Relaxed structures from a DFT study of interstitial Cl at the 1/2⟨111⟩ screw dislocation in Mo (Im-3m)

They can include metastable forms and reference structures, such as a clean host or a free molecule. Learned potentials proposed many of the starting structures, and made any amorphous part.

The defect in the perfect supercell (ClMo216), relaxed in PBEsol with the first 24 atoms held:
217
Lattice="20.444 0 -0.9035 11.4997 19.9182 0 0 0 8.1315" pbc="T T T"
Mo 11.5 11.066 0
Mo 15.333 13.279 0
Mo 19.166 15.492 0
Mo 10.222 8.853 0.904
Mo 25.555 13.279 0.904
Mo 21.722 15.492 0.904
Mo 8.944 11.066 1.807
Mo 20.444 17.705 1.807
Mo 11.5 11.066 2.711
Mo 15.333 13.279 2.711
Mo 19.166 15.492 2.711
Mo 10.222 8.853 3.614
Mo 25.555 13.279 3.614
Mo 21.722 15.492 3.614
Mo 8.944 11.066 4.518
Mo 20.444 17.705 4.518
Mo 11.5 11.066 5.421
Mo 15.333 13.279 5.421
Mo 19.166 15.492 5.421
Mo 10.222 8.853 6.325
Mo 25.555 13.279 6.325
Mo 21.722 15.492 6.325
Mo 8.944 11.066 7.228
Mo 20.444 17.705 7.228
Mo 18.928 1.792 -0.297
Mo 3.839 2.216 0.001
Mo 11.491 2.212 -0.004
Mo 7.675 4.426 0.004
Mo 15.306 4.437 -0.005
Mo 11.499 6.641 0
Mo 3.862 6.663 0.014
Mo 19.176 6.696 0.032
Mo 7.676 8.857 0.006
Mo 15.328 8.858 0.006
Mo 23.025 8.896 0.008
Mo 19.165 11.081 0.011
Mo 22.999 13.288 0.005
Mo 11.504 15.471 -0.008
Mo 26.822 15.474 -0.008
Mo 15.341 17.692 -0.011
Mo 22.99 17.702 -0.005
Mo 19.167 19.916 0
Mo 26.796 19.885 -0.024
Mo 10.216 0 0.901
Mo 6.394 2.212 0.908
Mo 14.031 2.209 0.898
Cl 19.802 3.322 0.902
Mo 10.221 4.428 0.905
Mo 2.598 4.463 0.932
Mo 17.81 4.472 0.906
Mo 6.403 6.646 0.913
Mo 14.049 6.644 0.906
Mo 21.79 6.756 0.903
Mo 17.88 8.877 0.912
Mo 6.397 11.069 0.908
Mo 14.052 11.068 0.904
Mo 21.725 11.09 0.913
Mo 10.224 13.269 0.899
Mo 17.886 13.285 0.905
Mo 14.059 15.483 0.899
Mo 10.212 17.657 0.878
Mo 17.892 17.702 0.903
Mo 25.537 17.69 0.894
Mo 29.32 19.802 0.904
Mo 14.077 19.898 0.9
Mo 1.354 2.168 1.806
Mo 8.945 2.212 1.806
Mo 16.568 2.177 1.779
Mo 5.135 4.43 1.813
Mo 12.772 4.428 1.803
Mo 8.95 6.64 1.81
Mo 16.589 6.661 1.812
Mo 5.129 8.868 1.817
Mo 12.774 8.856 1.808
Mo 20.454 8.902 1.833
Mo 16.607 11.075 1.812
Mo 24.288 11.085 1.816
Mo 12.78 13.273 1.806
Mo 20.442 13.289 1.812
Mo 8.941 15.468 1.798
Mo 16.614 15.49 1.807
Mo 24.27 15.489 1.803
Mo 12.786 17.681 1.799
Mo 28.086 17.662 1.799
Mo 16.616 19.914 1.805
Mo 24.263 19.912 1.798
Mo 20.683 4.845 2.104
Mo 7.668 -0.001 2.711
Mo 19.119 2.139 2.748
Mo 3.86 2.203 2.716
Mo 11.492 2.214 2.707
Mo 7.676 4.428 2.715
Mo 15.328 4.423 2.71
Mo 11.499 6.642 2.712
Mo 3.87 6.673 2.735
Mo 7.676 8.856 2.716
Mo 15.325 8.866 2.722
Mo 23.026 8.9 2.731
Mo 19.162 11.087 2.719
Mo 7.667 13.27 2.706
Mo 23 13.286 2.715
Mo 11.501 15.477 2.7
Mo 26.821 15.473 2.696
Mo 15.338 17.7 2.705
Mo 22.991 17.702 2.705
Mo 11.491 19.862 2.679
Mo 26.804 19.895 2.697
Mo 19.134 6.737 2.761
Mo 10.217 -0.001 3.612
Mo 6.403 2.212 3.621
Mo 14.044 2.211 3.6
Mo 10.221 4.426 3.615
Mo 17.884 4.46 3.633
Mo 6.407 6.647 3.623
Mo 14.05 6.645 3.614
Mo 17.874 8.881 3.633
Mo 6.394 11.069 3.619
Mo 14.054 11.064 3.614
Mo 21.726 11.092 3.627
Mo 10.223 13.269 3.609
Mo 17.886 13.285 3.617
Mo 14.06 15.485 3.61
Mo 10.218 17.668 3.602
Mo 17.891 17.703 3.613
Mo 25.536 17.692 3.603
Mo 14.056 19.911 3.612
Mo 29.365 19.876 3.594
Mo 2.656 4.449 3.664
Mo 21.79 6.762 3.708
Mo 1.307 2.23 4.533
Mo 8.942 2.213 4.518
Mo 16.582 2.195 4.485
Mo 5.142 4.428 4.536
Mo 12.773 4.429 4.511
Mo 8.952 6.64 4.521
Mo 16.603 6.648 4.534
Mo 5.131 8.87 4.53
Mo 12.773 8.855 4.52
Mo 20.449 8.895 4.545
Mo 16.61 11.073 4.526
Mo 24.286 11.081 4.529
Mo 12.778 13.275 4.515
Mo 20.442 13.288 4.522
Mo 8.941 15.469 4.506
Mo 16.612 15.491 4.517
Mo 24.272 15.488 4.512
Mo 12.779 17.693 4.499
Mo 28.081 17.654 4.487
Mo 16.618 19.916 4.516
Mo 24.259 19.911 4.506
Mo 20.459 4.451 4.598
Mo 19.152 2.189 5.34
Mo 3.845 2.209 5.433
Mo 11.494 2.21 5.415
Mo 7.673 4.429 5.428
Mo 15.321 4.431 5.41
Mo 11.498 6.643 5.421
Mo 3.865 6.665 5.447
Mo 7.676 8.856 5.426
Mo 15.328 8.855 5.428
Mo 19.163 11.086 5.432
Mo 7.666 13.272 5.416
Mo 23 13.286 5.426
Mo 11.503 15.472 5.41
Mo 26.824 15.477 5.41
Mo 15.338 17.703 5.414
Mo 22.991 17.702 5.417
Mo 11.498 19.887 5.389
Mo 19.168 19.916 5.422
Mo 26.801 19.893 5.395
Mo 19.168 6.671 5.454
Mo 23.03 8.904 5.452
Mo 29.32 19.796 6.231
Mo 10.215 0 6.322
Mo 6.393 2.211 6.331
Mo 14.024 2.212 6.306
Mo 10.225 4.426 6.325
Mo 17.859 4.409 6.309
Mo 6.407 6.647 6.337
Mo 14.047 6.642 6.327
Mo 21.745 6.682 6.345
Mo 17.887 8.865 6.343
Mo 6.394 11.071 6.33
Mo 14.054 11.067 6.326
Mo 21.726 11.089 6.337
Mo 10.224 13.27 6.321
Mo 17.888 13.283 6.327
Mo 14.056 15.485 6.316
Mo 10.217 17.663 6.298
Mo 17.893 17.703 6.323
Mo 25.535 17.688 6.312
Mo 14.063 19.91 6.308
Mo 2.585 4.446 6.357
Mo 1.282 2.18 7.21
Mo 8.945 2.214 7.228
Mo 16.511 2.191 7.179
Mo 5.123 4.429 7.243
Mo 12.763 4.428 7.222
Mo 20.493 4.501 7.19
Mo 8.95 6.641 7.231
Mo 16.61 6.647 7.231
Mo 5.13 8.867 7.24
Mo 12.775 8.855 7.229
Mo 20.448 8.89 7.24
Mo 16.606 11.072 7.233
Mo 24.289 11.085 7.243
Mo 12.78 13.273 7.225
Mo 20.443 13.289 7.233
Mo 8.94 15.466 7.215
Mo 16.613 15.493 7.228
Mo 24.272 15.489 7.224
Mo 12.792 17.677 7.21
Mo 28.085 17.659 7.208
Mo 16.616 19.913 7.229
Mo 24.259 19.911 7.22
Mo 7.666 13.272 8.127
Mo 11.533 19.82 8.081

The defect in the perfect supercell (ClMo216), relaxed in PBEsol with the first 15 atoms held:
217
Lattice="20.444 0 -0.9035 11.4997 19.9182 0 0 0 8.1315" pbc="T T T"
Mo 19.166 15.492 0
Mo 25.555 13.279 0.904
Mo 21.722 15.492 0.904
Mo 8.944 11.066 1.807
Mo 20.444 17.705 1.807
Mo 19.166 15.492 2.711
Mo 25.555 13.279 3.614
Mo 21.722 15.492 3.614
Mo 8.944 11.066 4.518
Mo 20.444 17.705 4.518
Mo 19.166 15.492 5.421
Mo 25.555 13.279 6.325
Mo 21.722 15.492 6.325
Mo 8.944 11.066 7.228
Mo 20.444 17.705 7.228
Mo 19.147 1.881 -0.209
Mo 15.182 4.437 -0.068
Mo 3.839 2.212 0.015
Mo 11.49 2.206 -0.007
Mo 7.671 4.424 0.004
Mo 11.48 6.647 -0.004
Mo 3.849 6.652 0.016
Mo 19.186 6.7 0.007
Mo 7.668 8.857 0.006
Mo 15.311 8.884 -0.007
Mo 23.017 8.883 0.006
Mo 11.493 11.069 -0.003
Mo 19.169 11.08 0.003
Mo 15.336 13.281 -0.002
Mo 23 13.283 0.004
Mo 11.502 15.47 -0.001
Mo 26.825 15.481 -0.005
Mo 15.349 17.694 0.003
Mo 22.995 17.703 -0.004
Mo 19.17 19.913 0.001
Mo 26.824 19.904 -0.018
Mo 17.479 4.754 0.76
Mo 6.396 2.21 0.909
Mo 14.035 2.2 0.896
Mo 2.575 4.426 0.926
Mo 10.209 4.426 0.901
Mo 6.396 6.644 0.912
Mo 14.011 6.668 0.891
Mo 21.777 6.724 0.908
Mo 10.214 8.856 0.901
Mo 17.882 8.89 0.895
Mo 6.392 11.068 0.908
Mo 14.045 11.081 0.9
Mo 21.726 11.08 0.91
Mo 10.22 13.271 0.902
Mo 17.891 13.283 0.904
Mo 14.065 15.477 0.909
Mo 10.22 17.662 0.893
Mo 17.896 17.701 0.908
Mo 25.546 17.698 0.897
Mo 29.361 19.834 0.908
Mo 14.076 19.902 0.911
Mo 21.721 19.915 0.902
Cl 19.148 3.495 1.242
Mo 1.313 2.186 1.829
Mo 8.944 2.208 1.806
Mo 16.594 2.198 1.774
Mo 5.134 4.428 1.817
Mo 12.749 4.429 1.799
Mo 8.94 6.64 1.81
Mo 16.534 6.762 1.835
Mo 5.123 8.865 1.816
Mo 12.758 8.866 1.802
Mo 20.451 8.884 1.825
Mo 16.608 11.082 1.806
Mo 24.284 11.078 1.815
Mo 12.777 13.273 1.806
Mo 20.445 13.285 1.81
Mo 8.939 15.472 1.804
Mo 16.617 15.489 1.81
Mo 24.273 15.49 1.804
Mo 12.795 17.67 1.808
Mo 28.096 17.675 1.8
Mo 16.621 19.912 1.811
Mo 24.272 19.912 1.799
Mo 20.783 4.675 2.003
Mo 3.855 2.203 2.719
Mo 11.494 2.21 2.704
Mo 7.673 4.426 2.715
Mo 15.298 4.434 2.701
Mo 11.484 6.644 2.707
Mo 3.864 6.662 2.731
Mo 19.139 6.694 2.711
Mo 7.668 8.857 2.716
Mo 15.307 8.896 2.72
Mo 23.018 8.882 2.725
Mo 11.492 11.068 2.709
Mo 19.166 11.08 2.714
Mo 7.664 13.273 2.709
Mo 15.335 13.282 2.713
Mo 23.001 13.284 2.714
Mo 11.501 15.475 2.709
Mo 26.823 15.48 2.702
Mo 15.345 17.694 2.714
Mo 22.996 17.702 2.706
Mo 11.527 19.843 2.696
Mo 19.17 19.916 2.712
Mo 26.822 19.91 2.696
Mo 19.232 1.98 2.852
Mo 6.399 2.207 3.619
Mo 14.054 2.213 3.596
Mo 10.212 4.423 3.612
Mo 17.9 4.44 3.603
Mo 6.399 6.646 3.624
Mo 14.028 6.657 3.61
Mo 10.213 8.858 3.612
Mo 17.884 8.88 3.621
Mo 6.391 11.069 3.618
Mo 14.047 11.075 3.608
Mo 21.726 11.079 3.623
Mo 10.219 13.271 3.611
Mo 17.891 13.285 3.614
Mo 14.064 15.479 3.616
Mo 10.224 17.666 3.614
Mo 17.895 17.702 3.616
Mo 25.545 17.698 3.607
Mo 29.368 19.848 3.618
Mo 14.068 19.902 3.623
Mo 21.721 19.913 3.611
Mo 2.682 4.441 3.676
Mo 21.762 6.718 3.687
Mo 1.329 2.208 4.543
Mo 8.944 2.21 4.518
Mo 16.603 2.198 4.485
Mo 5.148 4.424 4.544
Mo 12.762 4.428 4.5
Mo 8.942 6.64 4.52
Mo 16.596 6.657 4.51
Mo 5.121 8.864 4.53
Mo 12.759 8.864 4.513
Mo 20.447 8.872 4.531
Mo 16.609 11.081 4.521
Mo 24.282 11.076 4.526
Mo 12.775 13.278 4.518
Mo 20.445 13.285 4.52
Mo 8.937 15.471 4.513
Mo 16.615 15.489 4.521
Mo 24.274 15.491 4.515
Mo 12.791 17.677 4.517
Mo 28.089 17.667 4.505
Mo 16.623 19.912 4.522
Mo 24.27 19.911 4.506
Mo 20.471 4.429 4.596
Mo 3.852 2.203 5.443
Mo 11.494 2.205 5.409
Mo 19.165 2.177 5.4
Mo 7.666 4.426 5.426
Mo 15.315 4.435 5.38
Mo 11.479 6.646 5.413
Mo 3.855 6.655 5.448
Mo 19.166 6.658 5.427
Mo 7.667 8.857 5.426
Mo 15.313 8.88 5.409
Mo 23.015 8.878 5.443
Mo 11.494 11.068 5.418
Mo 19.168 11.08 5.426
Mo 7.663 13.273 5.419
Mo 15.334 13.278 5.42
Mo 23 13.283 5.425
Mo 11.501 15.47 5.418
Mo 26.825 15.482 5.415
Mo 15.348 17.697 5.423
Mo 22.996 17.702 5.418
Mo 11.53 19.847 5.44
Mo 19.17 19.915 5.422
Mo 26.818 19.906 5.408
Mo 6.395 2.205 6.335
Mo 14.04 2.204 6.298
Mo 10.216 4.426 6.322
Mo 17.865 4.423 6.253
Mo 6.399 6.646 6.338
Mo 14.022 6.656 6.304
Mo 21.732 6.651 6.35
Mo 10.213 8.856 6.323
Mo 17.889 8.875 6.32
Mo 6.39 11.07 6.329
Mo 14.046 11.075 6.321
Mo 21.725 11.079 6.331
Mo 10.219 13.272 6.323
Mo 17.893 13.283 6.325
Mo 14.062 15.483 6.326
Mo 10.222 17.66 6.316
Mo 17.894 17.702 6.326
Mo 25.545 17.697 6.317
Mo 29.351 19.837 6.278
Mo 14.077 19.898 6.328
Mo 21.721 19.915 6.322
Mo 2.57 4.435 6.368
Mo 1.29 2.192 7.248
Mo 8.945 2.21 7.226
Mo 16.565 2.223 7.202
Mo 5.119 4.428 7.247
Mo 12.731 4.422 7.202
Mo 20.431 4.433 7.249
Mo 8.938 6.641 7.229
Mo 16.563 6.721 7.16
Mo 5.121 8.862 7.238
Mo 12.762 8.865 7.221
Mo 20.449 8.875 7.233
Mo 16.607 11.077 7.225
Mo 24.284 11.076 7.238
Mo 12.778 13.277 7.226
Mo 20.448 13.286 7.232
Mo 8.939 15.47 7.224
Mo 16.617 15.49 7.231
Mo 24.274 15.49 7.225
Mo 12.805 17.66 7.228
Mo 28.096 17.675 7.219
Mo 16.625 19.91 7.236
Mo 24.27 19.912 7.221
Mo 7.664 13.274 8.129
Mo 11.542 19.813 8.099

The defect in the perfect supercell (ClMo216), relaxed in PBEsol with the first 15 atoms held:
217
Lattice="20.444 0 -0.9035 11.4997 19.9182 0 0 0 8.1315" pbc="T T T"
Mo 11.5 11.066 0
Mo 10.222 8.853 0.904
Mo 25.555 13.279 0.904
Mo 21.722 15.492 0.904
Mo 8.944 11.066 1.807
Mo 11.5 11.066 2.711
Mo 10.222 8.853 3.614
Mo 25.555 13.279 3.614
Mo 21.722 15.492 3.614
Mo 8.944 11.066 4.518
Mo 11.5 11.066 5.421
Mo 10.222 8.853 6.325
Mo 25.555 13.279 6.325
Mo 21.722 15.492 6.325
Mo 8.944 11.066 7.228
Mo 19.029 2.053 -0.122
Mo 3.921 2.215 -0.078
Mo 11.493 2.215 0.005
Mo 7.676 4.43 -0.01
Mo 15.325 4.43 0.017
Mo 23.025 4.478 -0.006
Mo 11.497 6.642 0.004
Mo 19.153 6.68 0.009
Mo 7.671 8.858 0.001
Mo 15.326 8.861 0.007
Mo 23.025 8.898 -0.008
Mo 19.164 11.083 0.006
Mo 15.329 13.28 -0.002
Mo 22.999 13.286 0.003
Mo 11.5 15.478 -0.005
Mo 19.168 15.491 -0.003
Mo 26.826 15.478 -0.001
Mo 15.353 17.67 -0.03
Mo 22.993 17.7 0.001
Mo 19.179 19.913 -0.012
Mo 26.804 19.898 0.002
Mo 14.133 19.811 0.837
Mo 6.419 2.212 0.886
Mo 14.027 2.212 0.912
Mo 10.222 4.431 0.903
Mo 17.87 4.439 0.94
Mo 6.399 6.65 0.898
Mo 14.048 6.644 0.913
Mo 21.795 6.766 0.868
Mo 17.877 8.883 0.915
Mo 6.393 11.069 0.904
Mo 14.051 11.068 0.905
Mo 21.724 11.09 0.906
Mo 10.222 13.271 0.9
Mo 17.886 13.284 0.902
Mo 14.056 15.48 0.895
Mo 10.214 17.685 0.895
Mo 17.9 17.695 0.893
Mo 25.542 17.693 0.905
Mo 21.721 19.915 0.901
Mo 29.343 19.86 0.921
Cl 20.302 2.856 1.52
Mo 1.665 2.037 1.588
Mo 8.956 2.213 1.802
Mo 16.528 2.195 1.808
Mo 5.139 4.436 1.785
Mo 12.769 4.43 1.814
Mo 8.948 6.643 1.805
Mo 16.588 6.657 1.814
Mo 5.124 8.867 1.807
Mo 12.774 8.855 1.81
Mo 20.447 8.902 1.821
Mo 16.602 11.079 1.81
Mo 24.284 11.083 1.811
Mo 12.775 13.274 1.806
Mo 20.442 13.289 1.81
Mo 8.942 15.476 1.805
Mo 16.615 15.483 1.801
Mo 24.273 15.488 1.807
Mo 12.777 17.681 1.797
Mo 20.447 17.701 1.804
Mo 28.09 17.671 1.806
Mo 16.646 19.901 1.784
Mo 24.262 19.911 1.81
Mo 20.508 4.953 1.945
Mo 3.931 2.205 2.704
Mo 11.489 2.214 2.714
Mo 7.678 4.432 2.704
Mo 15.317 4.429 2.731
Mo 11.497 6.644 2.713
Mo 3.861 6.668 2.716
Mo 7.672 8.857 2.711
Mo 15.321 8.862 2.72
Mo 23.014 8.892 2.715
Mo 19.162 11.088 2.716
Mo 7.667 13.273 2.709
Mo 15.33 13.279 2.711
Mo 23.001 13.285 2.712
Mo 11.499 15.481 2.704
Mo 19.168 15.493 2.708
Mo 26.826 15.476 2.707
Mo 15.345 17.683 2.698
Mo 22.994 17.7 2.709
Mo 11.494 19.874 2.688
Mo 19.181 19.913 2.701
Mo 26.796 19.898 2.722
Mo 19.091 6.776 2.783
Mo 18.853 2.069 2.928
Mo 6.419 2.214 3.607
Mo 14.026 2.212 3.625
Mo 21.719 2.224 3.585
Mo 2.617 4.443 3.602
Mo 10.223 4.43 3.615
Mo 17.869 4.475 3.645
Mo 6.4 6.647 3.61
Mo 14.047 6.646 3.623
Mo 17.862 8.894 3.641
Mo 6.393 11.069 3.616
Mo 14.051 11.067 3.616
Mo 21.723 11.088 3.621
Mo 10.221 13.271 3.611
Mo 17.886 13.285 3.614
Mo 14.055 15.484 3.606
Mo 10.218 17.68 3.609
Mo 17.896 17.699 3.604
Mo 25.539 17.689 3.617
Mo 14.068 19.897 3.586
Mo 21.722 19.915 3.613
Mo 21.762 6.72 3.674
Mo 29.32 19.827 3.65
Mo 8.949 2.214 4.509
Mo 5.129 4.434 4.509
Mo 12.769 4.432 4.525
Mo 8.949 6.644 4.515
Mo 16.593 6.652 4.548
Mo 5.12 8.866 4.519
Mo 12.773 8.856 4.521
Mo 20.441 8.893 4.539
Mo 16.604 11.074 4.523
Mo 24.284 11.079 4.521
Mo 12.775 13.275 4.514
Mo 20.444 13.288 4.519
Mo 8.941 15.474 4.515
Mo 16.612 15.488 4.511
Mo 24.273 15.487 4.517
Mo 12.777 17.699 4.501
Mo 20.448 17.702 4.512
Mo 28.085 17.66 4.521
Mo 16.629 19.909 4.5
Mo 24.262 19.91 4.521
Mo 31.929 19.897 4.498
Mo 16.524 2.208 4.571
Mo 20.425 4.448 4.59
Mo 3.848 2.212 5.391
Mo 11.493 2.213 5.426
Mo 19.136 2.195 5.449
Mo 7.675 4.433 5.415
Mo 15.316 4.435 5.439
Mo 11.498 6.643 5.425
Mo 3.848 6.655 5.422
Mo 7.671 8.855 5.42
Mo 15.321 8.856 5.435
Mo 23.013 8.883 5.43
Mo 19.162 11.088 5.429
Mo 7.667 13.274 5.419
Mo 15.331 13.281 5.42
Mo 23.001 13.286 5.423
Mo 11.497 15.478 5.414
Mo 19.166 15.494 5.419
Mo 26.827 15.48 5.42
Mo 15.34 17.696 5.4
Mo 22.995 17.7 5.421
Mo 19.178 19.914 5.411
Mo 26.799 19.897 5.433
Mo 19.166 6.662 5.465
Mo 10.221 -0.001 6.322
Mo 6.415 2.212 6.302
Mo 14.018 2.214 6.339
Mo 2.569 4.439 6.311
Mo 10.223 4.429 6.324
Mo 6.401 6.648 6.32
Mo 14.045 6.645 6.336
Mo 21.727 6.668 6.33
Mo 17.882 8.873 6.342
Mo 6.392 11.069 6.326
Mo 14.052 11.067 6.325
Mo 21.726 11.089 6.329
Mo 10.221 13.272 6.322
Mo 17.887 13.283 6.322
Mo 14.053 15.483 6.312
Mo 10.217 17.676 6.322
Mo 17.901 17.697 6.31
Mo 25.538 17.689 6.329
Mo 14.066 19.908 6.275
Mo 29.347 19.862 6.316
Mo 17.876 4.426 6.364
Mo 1.296 2.195 7.145
Mo 8.952 2.214 7.22
Mo 16.552 2.197 7.231
Mo 5.126 4.437 7.211
Mo 12.769 4.433 7.236
Mo 20.467 4.43 7.239
Mo 8.947 6.644 7.226
Mo 16.609 6.643 7.249
Mo 5.124 8.863 7.225
Mo 12.773 8.854 7.232
Mo 20.445 8.888 7.233
Mo 16.604 11.075 7.231
Mo 24.282 11.079 7.232
Mo 12.776 13.275 7.225
Mo 20.444 13.289 7.23
Mo 8.942 15.475 7.227
Mo 16.612 15.489 7.222
Mo 24.275 15.49 7.227
Mo 12.779 17.681 7.205
Mo 20.448 17.701 7.223
Mo 28.095 17.678 7.23
Mo 16.635 19.906 7.197
Mo 24.262 19.911 7.232
Mo 3.856 6.66 8.121
Mo 7.666 13.274 8.13
Mo 11.522 19.872 8.104
